Relaxed structures from a DFT study of O on C's site at the coherent twin boundary on (111) in SiC (F-43m)

They can include metastable forms and reference structures, such as a clean host or a free molecule. Learned potentials proposed many of the starting structures, and made any amorphous part.

A guest at one site (C167OSi168), relaxed in r2SCAN:
336
Lattice="9.2414 -5.3355 0 0 10.671 0 0 0 35.2273" pbc="T T T"
C 9.23 -5.33 1.88
C 4.611 -2.661 1.878
C 7.687 -2.659 1.874
C 3.072 0.005 1.882
C 6.15 0.006 1.878
C 9.233 0.007 1.88
C 1.53 2.675 1.88
C 4.607 2.67 1.886
C 7.692 2.673 1.88
C 3.071 5.342 1.88
C 6.151 5.34 1.88
C 1.532 8.014 1.886
Si 9.228 -3.548 2.493
Si 1.531 -0.872 2.51
Si 4.613 -0.884 2.505
Si 7.691 -0.879 2.502
Si 3.061 1.779 2.51
Si 6.153 1.782 2.506
Si 9.231 1.785 2.506
Si 1.531 4.454 2.504
Si 4.61 4.452 2.506
Si 7.69 4.451 2.504
Si 3.075 7.12 2.506
Si 6.147 7.119 2.502
C 9.213 -3.54 4.382
C 1.531 -0.871 4.418
C 4.611 -0.883 4.398
C 7.689 -0.878 4.39
C 3.062 1.779 4.417
C 6.152 1.783 4.393
C 9.236 1.787 4.395
C 4.612 4.447 4.395
C 1.532 4.452 4.396
C 7.693 4.452 4.396
C 3.073 7.12 4.393
C 6.146 7.12 4.39
Si 1.502 0.913 4.921
Si 6.157 -1.775 5.018
Si 9.221 -1.764 5.012
Si 4.617 0.896 5.023
Si 7.695 0.897 5.016
Si 3.077 3.562 5.018
Si 6.149 3.556 5.02
Si 9.236 3.559 5.018
Si 1.536 6.236 5.02
Si 4.611 6.227 5.015
Si 7.679 6.235 5.012
Si 3.073 8.892 5.023
O 1.275 1.046 6.798
C 6.164 -1.779 6.905
C 9.229 -1.765 6.901
C 4.661 0.895 6.903
C 7.719 0.899 6.907
C 3.066 3.53 6.905
C 6.163 3.554 6.908
C 1.545 6.226 6.908
C 4.622 6.206 6.907
C 7.686 6.229 6.902
C 0.017 8.922 6.906
C 3.098 8.853 6.902
Si 7.693 -2.663 7.53
Si 6.18 -0.004 7.545
Si 1.51 2.74 7.541
Si 4.626 2.661 7.535
Si 7.707 2.676 7.541
Si 0.007 5.347 7.54
Si 3.077 5.327 7.541
Si 6.156 5.325 7.54
Si 9.169 5.328 7.542
Si 1.55 8.003 7.535
Si 4.635 7.989 7.545
Si 3.324 -0.143 7.635
C 7.707 -2.67 9.425
C 0.023 0.007 9.407
C 6.18 -0.002 9.436
C 1.547 2.646 9.406
C 4.632 2.659 9.43
C 7.715 2.666 9.432
C 0.012 5.33 9.433
C 3.09 5.326 9.432
C 6.173 5.329 9.433
C 1.554 8 9.43
C 4.632 7.989 9.437
C 3.112 -0.017 9.467
Si 7.708 -4.444 10.055
Si 6.168 -1.782 10.061
Si 1.56 0.879 10.057
Si 4.651 0.886 10.08
Si 7.717 0.886 10.064
Si 3.094 3.548 10.053
Si 0.003 3.552 10.055
Si 6.173 3.552 10.06
Si 1.551 6.218 10.06
Si 4.632 6.214 10.064
Si 0.015 8.886 10.053
Si 3.099 8.869 10.08
C 7.713 -4.451 11.941
C 6.171 -1.784 11.947
C 1.551 0.884 11.943
C 7.713 0.886 11.95
C 0.011 3.55 11.941
C 3.087 3.548 11.939
C 6.171 3.551 11.946
C 1.55 6.22 11.946
C 4.63 6.217 11.95
C 0.011 8.893 11.939
C 4.635 0.887 11.958
C 3.09 8.882 11.958
Si 6.171 -3.562 12.575
Si 1.55 -0.895 12.578
Si 4.632 -0.895 12.579
Si 7.711 -0.894 12.575
Si 0.01 1.774 12.575
Si 3.091 1.774 12.578
Si 6.174 1.776 12.583
Si 1.549 4.441 12.572
Si 4.629 4.438 12.575
Si 7.711 4.442 12.572
Si 0.012 7.112 12.575
Si 3.09 7.105 12.583
C 6.17 -3.562 14.461
C 1.548 -0.893 14.462
C 4.63 -0.894 14.464
C 7.71 -0.893 14.461
C 0.008 1.775 14.46
C 3.088 1.774 14.463
C 6.171 1.775 14.466
C 1.548 4.441 14.459
C 4.628 4.44 14.461
C 7.71 4.443 14.46
C 0.01 7.112 14.461
C 3.089 7.108 14.466
Si 4.629 -2.673 15.093
Si 7.709 -2.672 15.09
Si 0.008 -0.003 15.091
Si 3.088 -0.004 15.092
Si 6.17 -0.004 15.093
Si 1.548 2.663 15.091
Si 4.629 2.663 15.092
Si 7.711 2.665 15.092
Si 0.008 5.332 15.09
Si 3.088 5.33 15.092
Si 6.168 5.331 15.09
Si 1.549 8 15.092
C 4.627 -2.671 16.978
C 7.707 -2.671 16.977
C 0.006 -0.003 16.977
C 3.087 -0.003 16.978
C 6.168 -0.003 16.978
C 1.546 2.665 16.977
C 4.627 2.664 16.978
C 7.708 2.666 16.978
C 0.007 5.333 16.976
C 3.086 5.331 16.978
C 6.167 5.332 16.976
C 1.547 8.001 16.978
Si 7.707 -4.449 17.606
Si 3.087 -1.781 17.607
Si 6.167 -1.782 17.607
Si 1.546 0.886 17.606
Si 4.627 0.886 17.607
Si 7.708 0.887 17.606
Si 0.006 3.554 17.606
Si 3.086 3.554 17.607
Si 6.167 3.554 17.606
Si 1.546 6.222 17.606
Si 4.627 6.221 17.606
Si 0.006 8.89 17.607
C 7.705 -4.448 19.492
C 3.085 -1.78 19.493
C 6.165 -1.781 19.493
C 1.544 0.887 19.493
C 4.625 0.887 19.493
C 7.706 0.887 19.493
C 0.004 3.555 19.492
C 3.084 3.555 19.493
C 6.165 3.555 19.493
C 1.544 6.223 19.493
C 4.625 6.223 19.493
C 0.004 8.891 19.493
Si 6.165 -3.559 20.122
Si 1.544 -0.891 20.122
Si 4.625 -0.891 20.122
Si 7.705 -0.891 20.122
Si 0.004 1.777 20.121
Si 3.084 1.777 20.122
Si 6.165 1.777 20.122
Si 1.544 4.444 20.122
Si 4.624 4.444 20.122
Si 7.705 4.445 20.122
Si 0.004 7.112 20.122
Si 3.084 7.112 20.122
C 6.163 -3.558 22.008
C 1.542 -0.89 22.008
C 4.623 -0.89 22.008
C 7.703 -0.89 22.008
C 0.002 1.778 22.008
C 3.083 1.778 22.008
C 6.163 1.778 22.008
C 1.542 4.445 22.008
C 4.623 4.445 22.008
C 7.703 4.446 22.008
C 0.002 7.113 22.008
C 3.083 7.113 22.008
Si 4.622 -2.668 22.637
Si 7.703 -2.668 22.636
Si 0.002 -0.001 22.636
Si 3.082 -0.001 22.637
Si 6.163 -0.001 22.637
Si 1.542 2.667 22.636
Si 4.622 2.667 22.636
Si 7.703 2.667 22.636
Si 0.002 5.335 22.637
Si 3.082 5.335 22.636
Si 6.163 5.335 22.637
Si 1.542 8.003 22.636
C 4.621 -2.667 24.522
C 7.701 -2.667 24.522
C 0 0 24.522
C 3.08 0 24.523
C 6.161 0 24.522
C 1.54 2.668 24.522
C 4.621 2.668 24.522
C 7.701 2.668 24.522
C 0 5.336 24.522
C 3.08 5.336 24.522
C 6.161 5.336 24.522
C 1.54 8.004 24.522
Si 7.701 -4.446 25.156
Si 3.08 -1.778 25.156
Si 6.161 -1.778 25.156
Si 1.54 0.89 25.156
Si 4.62 0.89 25.156
Si 7.701 0.89 25.156
Si 0 3.558 25.156
Si 3.08 3.558 25.156
Si 6.161 3.558 25.156
Si 1.54 6.225 25.156
Si 4.62 6.225 25.156
Si 0 8.893 25.156
C 7.699 -4.445 27.048
C 3.078 -1.777 27.048
C 6.159 -1.777 27.048
C 9.239 -1.777 27.048
C 1.538 0.891 27.048
C 4.618 0.891 27.048
C 7.699 0.891 27.048
C 3.078 3.559 27.048
C 6.159 3.559 27.048
C 9.239 3.559 27.048
C 1.538 6.226 27.048
C 4.619 6.226 27.048
Si 9.239 -5.334 27.675
Si 4.618 -2.666 27.675
Si 7.699 -2.666 27.675
Si 3.078 0.002 27.675
Si 6.158 0.002 27.675
Si 9.239 0.002 27.675
Si 1.538 2.67 27.675
Si 4.618 2.67 27.675
Si 7.699 2.67 27.675
Si 3.078 5.337 27.675
Si 6.158 5.337 27.675
Si 1.538 8.005 27.675
C 9.237 -5.333 29.561
C 4.616 -2.665 29.561
C 7.697 -2.665 29.561
C 3.076 0.003 29.56
C 6.157 0.003 29.561
C 9.237 0.003 29.561
C 1.536 2.671 29.561
C 4.616 2.671 29.561
C 7.697 2.671 29.561
C 3.076 5.338 29.561
C 6.157 5.338 29.561
C 1.536 8.006 29.561
Si 6.156 -3.554 30.189
Si 9.237 -3.554 30.19
Si 1.536 -0.886 30.19
Si 4.616 -0.886 30.189
Si 7.697 -0.886 30.189
Si 3.076 1.782 30.19
Si 6.156 1.781 30.19
Si 9.237 1.781 30.19
Si 1.536 4.45 30.19
Si 4.616 4.449 30.19
Si 7.696 4.449 30.19
Si 3.076 7.117 30.19
C 6.155 -3.553 32.076
C 9.235 -3.553 32.076
C 1.534 -0.885 32.076
C 4.614 -0.885 32.076
C 7.695 -0.885 32.076
C 3.074 1.783 32.076
C 6.155 1.782 32.077
C 9.235 1.782 32.077
C 7.695 4.45 32.077
C 1.534 4.451 32.077
C 4.614 4.45 32.077
C 3.074 7.118 32.077
Si 7.695 -4.442 32.704
Si 3.073 -1.774 32.705
Si 6.154 -1.774 32.703
Si 9.235 -1.774 32.704
Si 1.534 0.893 32.705
Si 4.614 0.894 32.704
Si 7.695 0.893 32.705
Si 3.074 3.561 32.705
Si 6.153 3.56 32.705
Si 9.235 3.561 32.705
Si 1.534 6.23 32.705
Si 4.614 6.229 32.705
C 7.693 -4.441 34.591
C 3.072 -1.773 34.592
C 6.152 -1.773 34.589
C 9.233 -1.773 34.591
C 1.532 0.894 34.593
C 4.612 0.895 34.592
C 7.693 0.894 34.592
C 3.073 3.562 34.592
C 6.152 3.561 34.593
C 9.233 3.562 34.592
C 1.533 6.232 34.593
C 4.613 6.23 34.592
Si 4.612 -2.661 35.218
Si 7.691 -2.661 35.214
Si 3.073 0.005 35.22
Si 6.151 0.005 35.218
Si 9.235 0.005 35.219
Si 1.532 2.675 35.218
Si 4.611 2.672 35.22
Si 7.693 2.673 35.22
Si 3.072 5.341 35.219
Si 6.153 5.34 35.219
Si 9.232 5.339 35.218
Si 1.532 8.011 35.221

A guest at one site (C167OSi168), relaxed in r2SCAN:
336
Lattice="9.2414 -5.3355 0 0 10.671 0 0 0 35.2273" pbc="T T T"
O 9.015 -5.204 1.785
C 4.63 -2.672 1.871
C 7.689 -2.661 1.872
C 3.118 0.022 1.864
C 6.174 0.007 1.88
C 1.525 2.641 1.875
C 4.622 2.667 1.878
C 7.717 2.697 1.875
C 0.002 5.335 1.878
C 3.082 5.321 1.88
C 6.15 5.342 1.872
C 1.54 7.958 1.862
Si 6.154 -3.553 2.502
Si 9.213 -3.48 2.514
Si 4.63 -0.902 2.52
Si 7.707 -0.88 2.51
Si 3.084 1.78 2.502
Si 6.163 1.786 2.511
Si 1.535 4.441 2.511
Si 4.616 4.437 2.51
Si 7.625 4.435 2.514
Si 0.001 7.111 2.502
Si 3.097 7.114 2.52
Si 1.905 9.569 2.654
C 6.167 -3.56 4.391
C 1.548 -0.893 4.441
C 4.642 -0.887 4.403
C 7.71 -0.894 4.393
C 0.004 1.755 4.367
C 3.085 1.772 4.39
C 6.172 1.777 4.392
C 1.547 4.438 4.392
C 4.63 4.441 4.392
C 7.724 4.456 4.367
C 0.009 7.114 4.39
C 3.09 7.096 4.403
Si 7.706 -4.448 5.022
Si 3.107 -1.793 5.017
Si 6.173 -1.778 5.027
Si 1.546 0.885 5.025
Si 4.634 0.886 5.024
Si 7.709 0.885 5.022
Si 0.008 3.553 5.007
Si 3.089 3.554 5.021
Si 6.169 3.553 5.008
Si 1.551 6.216 5.024
Si 4.627 6.215 5.028
Si 0.007 8.891 5.024
C 7.711 -4.452 6.903
C 3.097 -1.788 6.913
C 6.172 -1.785 6.911
C 1.549 0.886 6.906
C 4.629 0.887 6.908
C 7.71 0.884 6.906
C 0.009 3.546 6.898
C 3.09 3.553 6.906
C 6.175 3.555 6.898
C 1.547 6.219 6.908
C 4.632 6.219 6.911
C 0.007 8.887 6.906
Si 4.633 -2.675 7.546
Si 7.71 -2.673 7.539
Si 0.01 -0.005 7.535
Si 3.091 -0.006 7.538
Si 6.169 -0.005 7.538
Si 1.551 2.663 7.539
Si 4.63 2.665 7.537
Si 7.711 2.662 7.539
Si 0.008 5.329 7.537
Si 3.089 5.332 7.538
Si 6.171 5.331 7.54
Si 1.551 7.998 7.538
C 4.63 -2.673 9.437
C 7.71 -2.673 9.432
C 0.008 -0.004 9.429
C 3.088 -0.004 9.432
C 6.168 -0.004 9.431
C 1.548 2.664 9.431
C 4.63 2.665 9.43
C 7.708 2.663 9.431
C 0.007 5.329 9.43
C 3.088 5.332 9.431
C 6.17 5.331 9.432
C 1.547 7.999 9.432
Si 7.71 -4.451 10.058
Si 3.088 -1.783 10.058
Si 6.169 -1.783 10.059
Si 1.548 0.885 10.057
Si 4.628 0.886 10.057
Si 7.708 0.885 10.057
Si 0.008 3.552 10.059
Si 3.088 3.554 10.057
Si 6.169 3.553 10.059
Si 1.547 6.221 10.057
Si 4.629 6.22 10.059
Si 0.007 8.889 10.057
C 7.707 -4.449 11.945
C 3.086 -1.781 11.946
C 6.168 -1.781 11.946
C 1.546 0.886 11.945
C 4.626 0.887 11.944
C 7.707 0.886 11.945
C 0.006 3.554 11.946
C 3.086 3.554 11.945
C 6.167 3.554 11.946
C 1.546 6.222 11.944
C 4.627 6.221 11.946
C 0.006 8.89 11.945
Si 6.167 -3.56 12.573
Si 1.546 -0.892 12.573
Si 4.626 -0.892 12.573
Si 7.707 -0.892 12.574
Si 0.006 1.776 12.573
Si 3.086 1.776 12.573
Si 6.166 1.775 12.573
Si 1.546 4.443 12.573
Si 4.626 4.443 12.574
Si 7.707 4.443 12.574
Si 0.005 7.111 12.573
Si 3.086 7.111 12.573
C 6.165 -3.559 14.461
C 1.544 -0.891 14.461
C 4.625 -0.891 14.461
C 7.705 -0.891 14.461
C 0.004 1.777 14.461
C 3.084 1.777 14.461
C 6.165 1.776 14.461
C 1.544 4.444 14.461
C 4.624 4.444 14.461
C 7.705 4.444 14.461
C 0.004 7.112 14.461
C 3.084 7.112 14.461
Si 4.624 -2.669 15.089
Si 7.705 -2.669 15.089
Si 0.003 -0.002 15.089
Si 3.084 -0.002 15.089
Si 6.164 -0.002 15.089
Si 1.544 2.666 15.089
Si 4.624 2.666 15.089
Si 7.705 2.666 15.089
Si 0.004 5.334 15.089
Si 3.084 5.334 15.089
Si 6.164 5.334 15.089
Si 1.544 8.002 15.089
C 4.622 -2.668 16.977
C 7.703 -2.668 16.977
C 0.002 -0.001 16.977
C 3.082 -0.001 16.977
C 6.163 -0.001 16.977
C 1.542 2.667 16.977
C 4.622 2.667 16.977
C 7.703 2.667 16.977
C 0.002 5.335 16.977
C 3.082 5.335 16.977
C 6.163 5.335 16.977
C 1.542 8.003 16.977
Si 7.703 -4.447 17.605
Si 3.082 -1.779 17.604
Si 6.162 -1.779 17.605
Si 1.542 0.889 17.605
Si 4.622 0.889 17.605
Si 7.703 0.889 17.605
Si 0.001 3.556 17.605
Si 3.082 3.556 17.605
Si 6.162 3.556 17.605
Si 1.542 6.224 17.605
Si 4.622 6.224 17.605
Si 0.001 8.892 17.605
C 7.701 -4.446 19.493
C 3.08 -1.778 19.492
C 6.161 -1.778 19.493
C 1.54 0.89 19.492
C 4.62 0.89 19.493
C 7.701 0.89 19.493
C 0 3.557 19.492
C 3.08 3.557 19.493
C 6.161 3.557 19.492
C 1.54 6.225 19.493
C 4.62 6.225 19.493
C 0 8.893 19.492
Si 6.16 -3.556 20.12
Si 1.54 -0.889 20.12
Si 4.62 -0.889 20.12
Si 7.701 -0.889 20.12
Si -0.001 1.779 20.12
Si 3.08 1.779 20.12
Si 6.16 1.779 20.12
Si 1.54 4.447 20.12
Si 4.62 4.447 20.12
Si 7.701 4.447 20.12
Si -0.001 7.115 20.12
Si 3.08 7.115 20.12
C 6.159 -3.555 22.008
C 9.239 -3.555 22.008
C 1.538 -0.888 22.008
C 4.618 -0.888 22.008
C 7.699 -0.888 22.008
C 3.078 1.78 22.008
C 6.159 1.78 22.008
C 9.239 1.78 22.008
C 1.538 4.448 22.008
C 4.618 4.448 22.008
C 7.699 4.448 22.008
C 3.078 7.116 22.008
Si 9.239 -5.334 22.636
Si 4.618 -2.666 22.636
Si 7.699 -2.666 22.636
Si 3.078 0.002 22.636
Si 6.158 0.002 22.636
Si 9.239 0.002 22.636
Si 1.538 2.67 22.636
Si 4.618 2.67 22.636
Si 7.699 2.67 22.636
Si 3.078 5.337 22.636
Si 6.158 5.337 22.636
Si 1.538 8.005 22.636
C 9.237 -5.333 24.523
C 4.616 -2.665 24.523
C 7.697 -2.665 24.523
C 3.076 0.003 24.523
C 6.157 0.003 24.523
C 9.237 0.003 24.523
C 1.536 2.671 24.523
C 4.616 2.671 24.523
C 7.697 2.671 24.523
C 3.076 5.338 24.523
C 6.157 5.338 24.523
C 1.536 8.006 24.523
Si 7.697 -4.443 25.155
Si 3.076 -1.775 25.155
Si 6.156 -1.775 25.155
Si 9.237 -1.775 25.156
Si 1.535 0.892 25.155
Si 4.616 0.892 25.155
Si 7.697 0.892 25.155
Si 3.076 3.56 25.155
Si 6.156 3.56 25.156
Si 9.237 3.56 25.155
Si 1.536 6.228 25.155
Si 4.616 6.228 25.155
C 7.695 -4.442 27.048
C 3.074 -1.774 27.048
C 6.155 -1.774 27.048
C 9.235 -1.774 27.049
C 1.534 0.893 27.048
C 4.614 0.893 27.048
C 7.695 0.893 27.048
C 3.074 3.561 27.048
C 6.154 3.561 27.049
C 9.235 3.561 27.048
C 1.534 6.229 27.049
C 4.614 6.229 27.048
Si 9.235 -5.331 27.675
Si 4.614 -2.663 27.673
Si 7.694 -2.663 27.674
Si 3.073 0.004 27.674
Si 6.154 0.004 27.674
Si 9.235 0.005 27.675
Si 1.534 2.672 27.675
Si 4.613 2.671 27.675
Si 7.695 2.672 27.675
Si 3.074 5.34 27.674
Si 6.154 5.34 27.674
Si 1.533 8.008 27.674
C 9.233 -5.33 29.563
C 4.612 -2.662 29.56
C 7.693 -2.662 29.562
C 3.071 0.005 29.562
C 6.153 0.005 29.561
C 9.234 0.007 29.563
C 1.532 2.673 29.562
C 4.611 2.671 29.563
C 7.693 2.673 29.562
C 3.072 5.341 29.561
C 6.152 5.34 29.562
C 1.531 8.009 29.562
Si 6.151 -3.551 30.187
Si 9.233 -3.55 30.189
Si 1.532 -0.884 30.19
Si 4.611 -0.885 30.189
Si 7.694 -0.883 30.189
Si 3.07 1.782 30.192
Si 6.152 1.784 30.19
Si 9.233 1.787 30.193
Si 1.532 4.452 30.19
Si 4.612 4.45 30.189
Si 7.692 4.451 30.189
Si 3.072 7.12 30.189
C 6.148 -3.549 32.075
C 9.231 -3.55 32.078
C 1.531 -0.884 32.081
C 4.61 -0.884 32.075
C 7.693 -0.882 32.077
C 3.066 1.781 32.085
C 6.151 1.784 32.077
C 9.232 1.791 32.086
C 1.531 4.453 32.076
C 4.61 4.45 32.077
C 7.69 4.453 32.078
C 3.071 7.121 32.075
Si 7.688 -4.438 32.694
Si 3.073 -1.774 32.705
Si 6.151 -1.768 32.702
Si 9.232 -1.77 32.703
Si 1.521 0.889 32.709
Si 4.613 0.893 32.705
Si 7.691 0.896 32.706
Si 3.069 3.563 32.706
Si 6.149 3.561 32.703
Si 9.232 3.574 32.709
Si 1.534 6.23 32.705
Si 4.607 6.229 32.702
C 7.678 -4.433 34.587
C 3.071 -1.773 34.596
C 6.15 -1.768 34.587
C 9.233 -1.772 34.593
C 1.516 0.887 34.619
C 4.612 0.893 34.59
C 7.695 0.898 34.593
C 3.07 3.559 34.593
C 6.151 3.562 34.592
C 9.231 3.58 34.619
C 1.533 6.231 34.589
C 4.606 6.229 34.587
Si 9.204 -5.313 35.148
Si 4.619 -2.666 35.219
Si 7.683 -2.652 35.213
Si 3.076 0.008 35.219
Si 6.154 0.007 35.219
Si 9.236 0.012 35.221
Si 1.534 2.674 35.219
Si 4.608 2.667 35.221
Si 7.693 2.671 35.218
Si 3.071 5.339 35.22
Si 6.139 5.344 35.213
Si 1.532 8.003 35.219
